Relaxed structures from a DFT study of F on O's site in amorphous In-Ga-Zn oxide (In:Ga:Zn = 5:1:6)

They can include metastable forms and reference structures, such as a clean host or a free molecule. Learned potentials proposed many of the starting structures, and made any amorphous part.

A periodic cell (FGa6In30O89Zn36, charge +1), relaxed in r2SCAN:
162
Lattice="12.7451 0 0 0 12.7451 0 0 0 12.7451" pbc="T T T"
O 6.205 1.595 0.003
O 6.808 4.509 0.177
Ga 2.969 5.122 0.193
O 9.009 12.528 0.176
O 10.537 6.277 0.288
O 1.176 11.548 0.273
O 3.765 3.486 0.531
O 4.132 6.485 0.519
O 4.809 11.014 0.488
O 9.395 8.926 0.572
O 1.289 1.743 0.836
Zn 11.334 9.225 0.815
Zn 8.615 4.006 0.861
O 1.386 5.654 1.028
Zn 12.502 2.884 1.141
Zn 3.015 11.654 1.061
Zn 12.422 12.53 1.1
Zn 8.992 10.86 1.234
O 11.012 11.093 1.335
In 5.799 3.096 1.444
O 2.616 9.44 1.435
In 9.144 7.02 1.653
O 7.108 7.099 1.733
In 9.403 1.27 1.846
Zn 3.324 7.608 1.814
In 5.705 9.597 1.9
O 11.515 1.253 2.076
In 2.659 2.298 2.228
O 7.729 2.557 2.16
O 9.124 4.976 2.421
O 12.242 8.705 2.478
O 7.692 10.058 2.478
O 2.982 12.664 2.775
O 4.641 2.139 2.878
O 12.294 3.883 2.866
O 2.857 4.266 3.034
O 4.833 8.057 3.101
In 1.337 9.442 3.077
In 1.11 5.41 3.229
O 0.42 11.417 3.158
O 9.107 12.349 3.193
O 2.065 7.335 3.344
O 5.944 4.623 3.381
Zn 6.245 6.635 3.423
In 11.052 11.428 3.444
O 5.337 11.006 3.539
Zn 10.672 4.892 3.589
O 9.685 7.528 3.597
In 4.859 0.301 3.712
Zn 7.349 11.476 3.843
In 7.919 3.686 3.927
Ga 1.543 12.63 3.932
O 1.342 1.753 3.986
O 9.719 2.381 3.967
Ga 11.41 8.094 3.964
Zn 8.457 9.047 4.027
In 11.859 2.109 4.095
O 12.014 6.248 4.128
Ga 4.261 4.366 4.228
O 6.821 0.501 4.55
O 10.382 9.812 4.568
In 3.534 7.796 4.843
O 2.555 9.781 4.775
O 11.25 0.16 4.944
Zn 9.207 0.757 4.871
O 7.28 7.516 4.881
O 9.261 4.855 5.171
Zn 4.437 10.545 5.223
O 4.298 5.915 5.335
Zn 8.959 6.713 5.401
O 1.529 4.975 5.456
O 12.481 8.479 5.525
O 7.644 10.234 5.489
O 3.87 3.146 5.601
O 1.421 12.207 5.715
O 4.339 12.495 5.797
In 1.758 2.892 5.872
O 7.095 3.059 5.925
O 12.458 2.572 6.096
In 0.141 6.436 6.08
Zn 6.618 8.585 6.317
O 4.694 8.953 6.3
Zn 12.357 12.451 6.423
In 6.317 0.747 6.513
O 2.003 7.505 6.554
In 10.831 9.437 6.605
In 1.425 9.589 6.582
O 8.674 0.312 6.7
Zn 5.477 3.593 6.746
Zn 8.566 4.02 6.772
O 9.981 7.564 6.813
Ga 8.187 11.22 6.913
Ga 2.829 12.469 6.889
In 3.026 5.69 7.079
O 12.453 10.56 7.318
O 2.265 1.378 7.562
Zn 11.703 3.498 7.59
O 11.927 5.421 7.568
O 2.757 10.809 7.733
O 6.614 11.717 7.722
O 5.258 1.811 7.893
O 9.755 2.995 7.898
O 9.565 10.549 7.873
O 4.585 4.621 8.069
O 11.88 0.308 8.193
O 1.916 4.208 8.23
In 9.93 0.959 8.275
O 8.296 5.487 8.268
O 6.547 8.477 8.31
Zn 4.511 8.751 8.294
In 10.348 6.31 8.49
In 3.431 2.779 8.721
Zn 0.734 1.275 8.944
O 3.495 7.139 8.884
F 0.646 8.788 9.214
Zn 12.382 11.341 9.163
O 12.227 2.816 9.405
In 7.138 6.847 9.391
Zn 8.818 3.885 9.48
Zn 5.999 1.573 9.629
In 6.46 10.909 9.605
Zn 9.575 9.753 9.651
Zn 2.667 10.757 9.72
Zn 4.181 5.453 9.806
O 4.582 10.118 9.828
O 10.321 7.904 9.87
O 1.304 12.145 9.865
O 7.516 2.75 10.212
In 0.899 4.209 10.19
O 10.219 4.919 10.233
O 9.705 0.895 10.321
In 1.974 7.398 10.285
O 1.994 2.264 10.398
O 4.722 2.92 10.396
O 0.246 6.261 10.498
O 11.18 10.628 10.509
O 5.832 5.785 10.632
Zn 11.9 8.726 10.628
O 8.045 10.211 10.646
O 6.417 12.738 10.629
O 2.674 5.294 11.066
In 11.051 2.562 11.195
Zn 6.258 3.899 11.16
O 2.569 9.209 11.168
Zn 9.734 6.46 11.316
O 7.936 7.126 11.333
Zn 10.542 12.173 11.574
In 1.364 0.513 11.717
In 8.006 1.197 11.682
Zn 3.59 2.253 11.796
Zn 4.429 9.604 11.788
O 11.989 0.732 11.917
Zn 7.883 8.97 12.078
O 3.421 0.378 12.207
O 12.428 3.887 12.153
Zn 5.314 12.677 12.341
O 12.642 8.377 12.355
In 12.505 6.06 12.561
O 5.953 8.73 12.605
O 9.488 2.572 12.667
In 6.163 6.572 12.683
Zn 1.36 9.648 12.658

A periodic cell (FGa6In30O89Zn36, charge +1), relaxed in HSE06:
162
Lattice="12.7451 0 0 0 12.7451 0 0 0 12.7451" pbc="T T T"
O 6.226 1.603 0.007
O 6.792 4.504 0.189
Ga 2.971 5.127 0.2
O 9.013 12.541 0.175
O 10.556 6.32 0.283
O 1.181 11.553 0.272
O 3.769 3.493 0.537
O 4.136 6.481 0.531
O 4.811 11.02 0.485
O 9.381 8.931 0.577
O 1.309 1.756 0.833
Zn 11.324 9.213 0.835
Zn 8.602 3.997 0.864
O 1.38 5.648 1.029
Zn 12.514 2.882 1.149
Zn 3.018 11.668 1.064
Zn 12.409 12.52 1.095
Zn 8.995 10.865 1.239
In 5.805 3.085 1.449
O 2.609 9.44 1.441
O 11.007 11.088 1.363
In 9.152 7.015 1.653
O 7.128 7.069 1.716
Zn 3.333 7.617 1.821
In 9.407 1.269 1.855
In 5.699 9.62 1.903
O 11.511 1.256 2.076
In 2.665 2.303 2.227
O 7.736 2.559 2.172
O 9.14 4.977 2.407
O 12.256 8.707 2.491
O 7.679 10.07 2.478
O 4.64 2.109 2.846
O 2.982 12.657 2.791
O 12.306 3.879 2.877
O 2.847 4.258 3.044
O 4.837 8.075 3.101
In 1.341 9.444 3.074
In 1.113 5.411 3.228
O 0.415 11.411 3.167
O 9.106 12.36 3.203
O 2.072 7.328 3.347
O 5.936 4.621 3.388
Zn 6.254 6.643 3.406
O 5.328 11.02 3.536
In 11.05 11.43 3.455
Zn 10.678 4.886 3.587
O 9.7 7.538 3.585
In 4.847 0.303 3.728
In 7.923 3.693 3.927
Zn 7.342 11.48 3.854
Ga 1.532 12.633 3.923
O 1.339 1.753 3.971
O 9.727 2.384 3.969
Ga 11.423 8.089 3.967
Zn 8.459 9.051 4.021
In 11.858 2.109 4.093
O 12.029 6.245 4.126
Ga 4.255 4.383 4.229
O 6.794 0.495 4.577
O 10.396 9.814 4.572
In 3.528 7.791 4.843
O 2.532 9.765 4.78
O 11.258 0.165 4.936
Zn 9.218 0.765 4.881
O 7.293 7.52 4.864
O 9.26 4.859 5.154
Zn 4.416 10.538 5.21
O 4.277 5.919 5.341
Zn 8.97 6.718 5.39
O 1.533 4.968 5.471
O 12.471 8.457 5.539
O 7.649 10.242 5.492
O 3.86 3.141 5.579
O 1.42 12.233 5.706
In 1.76 2.884 5.837
O 4.329 12.485 5.807
O 7.1 3.084 5.907
O 12.471 2.591 6.081
In 0.144 6.424 6.075
Zn 6.611 8.571 6.303
O 4.687 8.947 6.286
Zn 12.357 12.439 6.418
In 6.295 0.707 6.528
O 1.996 7.496 6.555
In 10.833 9.422 6.599
In 1.42 9.567 6.585
O 8.692 0.306 6.715
Zn 5.468 3.571 6.729
Zn 8.57 4.025 6.76
O 9.971 7.567 6.818
Ga 8.203 11.219 6.912
Ga 2.813 12.471 6.886
In 3.013 5.681 7.082
O 12.454 10.547 7.302
O 2.272 1.388 7.559
Zn 11.718 3.511 7.592
O 11.909 5.439 7.553
O 2.729 10.812 7.724
O 6.637 11.709 7.735
O 5.268 1.803 7.888
O 9.763 2.998 7.889
O 9.569 10.523 7.856
O 4.566 4.602 8.054
O 11.878 0.314 8.182
In 9.942 0.979 8.274
O 1.92 4.228 8.271
O 8.297 5.486 8.264
O 6.534 8.396 8.285
Zn 4.535 8.718 8.296
In 10.34 6.318 8.487
In 3.422 2.782 8.716
Zn 0.735 1.281 8.949
O 3.48 7.126 8.885
Zn 12.383 11.348 9.149
F 0.646 8.778 9.23
O 12.227 2.825 9.42
In 7.135 6.814 9.396
Zn 8.832 3.887 9.469
Zn 6.01 1.604 9.633
Zn 9.566 9.751 9.642
In 6.451 10.948 9.623
Zn 2.668 10.749 9.71
Zn 4.176 5.442 9.797
O 4.598 10.119 9.822
O 10.325 7.906 9.864
O 1.303 12.147 9.873
O 7.524 2.767 10.229
In 0.904 4.207 10.209
O 10.214 4.946 10.22
O 9.709 0.921 10.313
In 1.98 7.389 10.289
O 1.986 2.262 10.401
O 4.707 2.92 10.387
O 0.27 6.254 10.524
O 11.167 10.641 10.49
O 6.428 0.015 10.633
O 5.822 5.779 10.636
Zn 11.894 8.742 10.631
O 8.014 10.178 10.621
O 2.679 5.292 11.08
In 11.069 2.549 11.211
Zn 6.245 3.896 11.172
O 2.579 9.195 11.161
Zn 9.74 6.479 11.312
O 7.924 7.109 11.325
Zn 10.537 12.188 11.555
In 1.37 0.506 11.722
In 8.018 1.216 11.69
Zn 3.568 2.272 11.796
Zn 4.438 9.602 11.787
O 11.999 0.727 11.917
Zn 7.871 8.95 12.072
O 3.421 0.391 12.205
O 12.422 3.889 12.156
Zn 5.312 12.698 12.342
O 12.636 8.396 12.357
In 12.509 6.061 12.565
O 5.945 8.722 12.631
O 9.499 2.57 12.669
In 6.158 6.566 12.688
Zn 1.37 9.648 12.652

A periodic cell (FGa6In30O89Zn36, charge -1), relaxed in r2SCAN:
162
Lattice="12.7451 0 0 0 12.7451 0 0 0 12.7451" pbc="T T T"
O 6.231 1.527 0.105
O 6.766 4.485 0.154
Ga 2.943 5.071 0.232
O 9.004 12.553 0.196
O 10.571 6.299 0.283
O 1.131 11.569 0.298
O 4.107 6.445 0.538
O 4.793 11.019 0.5
O 3.776 3.441 0.627
O 9.356 8.943 0.563
O 1.293 1.803 0.841
Zn 11.294 9.247 0.799
Zn 8.577 4.025 0.861
Zn 12.505 2.943 1.149
O 1.365 5.641 1.058
Zn 2.987 11.65 1.06
Zn 12.386 12.545 1.118
Zn 8.971 10.873 1.23
O 2.567 9.446 1.435
O 10.983 11.107 1.366
In 5.785 3.078 1.463
In 9.151 7.018 1.629
O 7.11 7.079 1.708
Zn 3.289 7.62 1.781
In 9.407 1.288 1.862
In 5.692 9.618 1.891
O 11.518 1.288 2.081
O 7.727 2.574 2.181
In 2.652 2.309 2.273
O 9.127 4.982 2.413
O 12.201 8.727 2.451
O 7.678 10.073 2.481
O 2.978 12.687 2.774
O 12.286 3.898 2.906
O 4.639 2.182 2.97
O 2.834 4.283 3.084
O 4.819 8.066 3.066
In 1.298 9.43 3.096
O 0.413 11.424 3.182
O 9.112 12.36 3.207
In 1.087 5.435 3.272
O 2.06 7.349 3.34
O 5.938 4.637 3.391
Zn 6.233 6.645 3.396
O 5.34 11.028 3.539
In 11.044 11.395 3.478
Zn 10.657 4.911 3.615
O 9.656 7.545 3.576
In 4.86 0.315 3.723
Zn 7.35 11.497 3.846
In 7.899 3.691 3.946
Ga 11.382 8.113 3.941
Ga 1.545 12.639 3.943
O 1.352 1.764 4.018
O 9.728 2.398 3.984
Zn 8.444 9.066 4.047
In 11.878 2.115 4.107
O 11.982 6.279 4.161
Ga 4.261 4.367 4.251
O 6.833 0.529 4.542
O 10.34 9.811 4.62
O 2.598 9.822 4.735
In 3.544 7.817 4.828
O 11.265 0.158 4.941
Zn 9.241 0.763 4.875
O 7.242 7.534 4.851
O 9.211 4.87 5.159
Zn 4.469 10.567 5.239
O 4.303 5.936 5.343
Zn 8.923 6.727 5.386
O 12.56 8.586 5.365
O 1.486 5.028 5.489
O 7.598 10.252 5.494
O 3.856 3.21 5.668
O 1.445 12.216 5.728
O 4.371 12.524 5.804
In 1.741 2.954 5.961
O 7.072 3.088 5.958
O 12.468 2.48 6.133
In 0.115 6.529 6.141
Zn 6.623 8.564 6.333
O 4.701 8.968 6.299
Zn 12.374 12.5 6.438
In 6.364 0.797 6.512
O 2.033 7.553 6.516
In 1.461 9.656 6.527
O 8.694 0.304 6.683
In 10.927 9.363 6.662
Zn 5.468 3.652 6.822
Zn 8.577 4.053 6.792
O 9.777 7.648 6.825
Ga 8.219 11.205 6.905
Ga 2.86 12.519 6.895
In 3.028 5.713 7.083
O 11.677 5.309 7.311
O 12.501 10.595 7.323
O 2.298 1.405 7.588
Zn 11.653 3.439 7.594
O 2.796 10.858 7.73
O 6.668 11.759 7.74
O 5.287 1.843 7.897
O 9.703 2.946 7.91
F 12.254 7.847 7.911
O 9.61 10.562 7.866
O 11.869 0.313 8.216
O 1.895 4.177 8.169
O 4.568 4.687 8.167
In 9.909 0.922 8.299
O 8.305 5.481 8.28
O 6.522 8.428 8.307
Zn 4.503 8.768 8.302
In 10.416 6.408 8.464
In 3.451 2.828 8.78
O 3.364 7.21 8.876
Zn 0.742 1.284 8.957
Zn 12.395 11.344 9.17
O 12.224 2.83 9.412
In 7.112 6.797 9.388
Zn 8.84 3.906 9.492
Zn 6.037 1.552 9.618
Zn 9.57 9.751 9.638
In 6.479 10.932 9.611
In 1.535 7.93 9.717
Zn 2.689 10.826 9.722
O 4.618 10.138 9.805
Zn 3.981 5.676 9.92
O 10.303 7.922 9.95
O 1.29 12.19 9.867
O 7.509 2.794 10.24
In 0.923 4.206 10.208
O 10.254 4.944 10.213
O 9.677 0.915 10.342
O 1.973 2.225 10.391
O 4.741 2.785 10.44
O 0.391 6.248 10.469
O 11.145 10.682 10.511
O 5.734 5.818 10.631
Zn 11.937 8.826 10.584
O 8.045 10.197 10.648
O 6.436 12.743 10.658
Zn 6.171 3.936 11.108
O 2.739 4.884 11.145
O 2.563 9.38 11.143
In 11.043 2.609 11.201
Zn 9.748 6.467 11.316
O 7.911 7.076 11.338
Zn 10.52 12.215 11.581
In 1.339 0.521 11.738
In 7.99 1.236 11.715
Zn 3.504 2.304 11.825
Zn 4.398 9.601 11.777
O 11.966 0.766 11.934
Zn 7.857 8.934 12.057
O 3.395 0.394 12.24
O 12.406 3.923 12.166
Zn 5.28 12.687 12.34
O 12.587 8.41 12.366
In 12.558 6.134 12.501
O 5.924 8.725 12.597
Zn 1.343 9.655 12.623
O 9.479 2.594 12.684
In 6.128 6.56 12.682

A periodic cell (FGa6In30O89Zn36, charge -1), relaxed in HSE06:
162
Lattice="12.7451 0 0 0 12.7451 0 0 0 12.7451" pbc="T T T"
O 6.257 1.54 0.104
O 6.753 4.482 0.168
Ga 2.943 5.072 0.241
O 9.01 12.562 0.196
O 10.583 6.342 0.272
O 1.144 11.578 0.301
O 4.102 6.448 0.537
O 4.802 11.033 0.503
O 3.786 3.451 0.642
O 9.341 8.948 0.568
O 1.313 1.82 0.838
Zn 11.285 9.234 0.814
Zn 8.565 4.014 0.862
O 1.356 5.631 1.058
Zn 2.995 11.663 1.067
Zn 12.381 12.537 1.117
Zn 12.52 2.948 1.158
Zn 8.974 10.878 1.241
O 2.564 9.45 1.449
O 10.981 11.103 1.387
In 5.79 3.067 1.466
In 9.156 7.013 1.626
O 7.126 7.045 1.69
Zn 3.297 7.628 1.789
In 9.412 1.287 1.871
In 5.682 9.641 1.9
O 11.515 1.289 2.08
O 7.734 2.574 2.192
In 2.661 2.312 2.275
O 9.142 4.983 2.397
O 12.217 8.731 2.462
O 7.662 10.085 2.484
O 2.978 12.684 2.792
O 4.642 2.151 2.942
O 12.297 3.894 2.917
O 2.827 4.277 3.091
O 4.821 8.079 3.069
In 1.302 9.433 3.098
O 0.409 11.42 3.192
O 9.113 12.368 3.214
In 1.09 5.434 3.275
O 2.065 7.343 3.344
O 5.932 4.635 3.407
Zn 6.24 6.652 3.38
O 5.327 11.038 3.543
In 11.044 11.397 3.483
Zn 10.661 4.901 3.608
O 9.669 7.554 3.559
In 4.846 0.314 3.747
In 7.898 3.688 3.947
Ga 11.393 8.106 3.938
Zn 7.341 11.499 3.859
Ga 1.533 12.647 3.937
O 1.349 1.769 4.005
O 9.737 2.399 3.983
Zn 8.45 9.072 4.043
In 11.88 2.116 4.103
O 11.992 6.273 4.152
Ga 4.252 4.386 4.254
O 6.81 0.52 4.566
O 10.353 9.814 4.616
O 7.253 7.539 4.833
In 3.532 7.811 4.832
O 2.568 9.802 4.754
O 11.276 0.163 4.929
Zn 9.26 0.766 4.883
O 9.199 4.865 5.143
Zn 4.441 10.561 5.235
O 4.279 5.938 5.354
Zn 8.929 6.725 5.366
O 12.549 8.562 5.373
O 1.485 5.022 5.499
O 7.605 10.258 5.499
O 3.843 3.204 5.647
O 1.445 12.248 5.719
O 4.362 12.516 5.816
In 1.741 2.95 5.94
O 7.072 3.092 5.947
O 12.474 2.508 6.118
In 0.108 6.518 6.135
Zn 6.612 8.552 6.317
O 4.69 8.96 6.288
Zn 12.373 12.479 6.429
In 6.359 0.773 6.524
O 2.023 7.538 6.519
In 1.452 9.622 6.55
O 8.719 0.302 6.698
In 10.926 9.346 6.652
Zn 5.45 3.626 6.807
Zn 8.568 4.055 6.786
O 9.778 7.639 6.81
Ga 8.236 11.207 6.904
Ga 2.845 12.519 6.893
In 3.011 5.704 7.093
O 11.667 5.325 7.307
O 12.497 10.586 7.299
O 2.304 1.413 7.586
Zn 11.665 3.457 7.597
O 2.768 10.862 7.723
O 9.614 10.531 7.846
O 6.696 11.763 7.751
O 5.296 1.831 7.894
O 9.709 2.952 7.905
F 12.241 7.847 7.897
O 11.87 0.319 8.201
O 1.891 4.181 8.195
O 4.546 4.665 8.154
In 9.928 0.948 8.299
O 8.286 5.474 8.27
O 6.505 8.347 8.28
Zn 4.521 8.732 8.308
In 10.4 6.419 8.453
In 3.44 2.827 8.78
O 3.352 7.192 8.882
Zn 0.742 1.287 8.96
Zn 12.403 11.345 9.154
O 12.216 2.836 9.43
In 7.101 6.764 9.39
Zn 8.857 3.917 9.486
Zn 6.051 1.585 9.622
Zn 9.564 9.76 9.633
In 6.472 10.973 9.621
In 1.54 7.937 9.722
Zn 2.682 10.809 9.714
O 4.639 10.138 9.792
Zn 3.971 5.655 9.921
O 10.305 7.937 9.932
O 1.29 12.194 9.873
In 0.921 4.204 10.224
O 10.245 5.005 10.178
O 9.686 0.933 10.335
O 7.523 2.81 10.257
O 1.961 2.22 10.392
O 4.729 2.786 10.431
O 0.436 6.24 10.505
O 11.14 10.693 10.493
O 5.724 5.81 10.637
Zn 11.941 8.835 10.577
O 8.015 10.174 10.621
O 6.448 0.022 10.66
Zn 6.162 3.928 11.124
In 11.07 2.571 11.226
O 2.748 4.842 11.162
O 2.588 9.388 11.151
Zn 9.751 6.506 11.305
O 7.893 7.069 11.325
Zn 10.518 12.217 11.57
In 1.354 0.512 11.742
In 8.005 1.249 11.719
Zn 3.482 2.336 11.825
Zn 4.417 9.613 11.777
O 11.983 0.748 11.937
Zn 7.844 8.924 12.05
O 3.4 0.419 12.247
O 12.388 3.921 12.168
Zn 5.281 12.715 12.344
O 12.585 8.427 12.367
In 12.561 6.142 12.503
O 5.919 8.722 12.627
Zn 1.357 9.656 12.62
O 9.49 2.59 12.685
In 6.12 6.557 12.683
